Relaxed structures: P-3m1 SrZn2As2(0001) on P-3m1 MgI2(0001)

1 cell of SrZn2As2(0001) on 1 of MgI2(0001), with [2-1-10] along [11-20]; the film is strained by −1.1% and −1.1% in the plane and +0.8% along its normal. The learned potential PET-MAD placed the film on the substrate, for up to three pairs of terminations. DFT then relaxed up to 6 Å on each side of the interface, with the rest of the substrate held and the rest of the film rigid, and the same atoms of each slab alone.

The interface (8 As, 6 I, 3 Mg, 4 Sr and 8 Zn atoms), relaxed in r2SCAN+rVV10:
29
Lattice="4.1553 0 0 -2.0777 3.5986 0 0 0 60.48" pbc="T T F"
I 2.075 1.196 6.815
Mg 2.073 3.593 8.469
I -0.005 2.395 10.13
I 2.078 1.2 13.65
Mg 0 0 15.315
I 0 2.399 16.981
I 2.087 1.177 20.402
Mg 2.088 3.576 22.061
I 0.01 2.375 23.716
Zn 0.012 2.355 26.878
As 2.09 1.156 27.287
Sr 2.091 3.554 29.368
As 0.013 2.354 31.345
Zn 2.091 1.154 32.068
Zn 0.013 2.354 33.936
As 2.091 1.154 34.668
Sr 2.091 3.553 36.653
As 0.013 2.354 38.638
Zn 2.091 1.154 39.37
Zn 0.013 2.354 41.238
As 2.091 1.154 41.971
Sr 2.091 3.553 43.955
As 0.013 2.354 45.94
Zn 2.091 1.154 46.672
Zn 0.013 2.354 48.541
As 2.091 1.154 49.273
Sr 2.091 3.557 51.257
As 0.011 2.353 53.377
Zn 2.091 1.155 53.738

The strained slab of P-3m1 SrZn2As2(0001) alone (8 As, 4 Sr and 8 Zn atoms), relaxed in r2SCAN+rVV10:
20
Lattice="4.1553 0 0 -2.0777 3.5986 0 0 0 40.32" pbc="T T F"
Zn 0.015 2.354 6.726
As 2.091 1.154 7.089
Sr 2.088 3.551 9.212
As 0.014 2.352 11.195
Zn 2.094 1.153 11.923
Zn 0.016 2.352 13.791
As 2.094 1.153 14.523
Sr 2.094 3.552 16.508
As 0.017 2.352 18.493
Zn 2.094 1.153 19.225
Zn 0.016 2.352 21.093
As 2.094 1.153 21.826
Sr 2.094 3.552 23.81
As 0.017 2.352 25.795
Zn 2.094 1.153 26.527
Zn 0.016 2.352 28.396
As 2.094 1.153 29.128
Sr 2.094 3.555 31.112
As 0.014 2.351 33.232
Zn 2.094 1.153 33.593
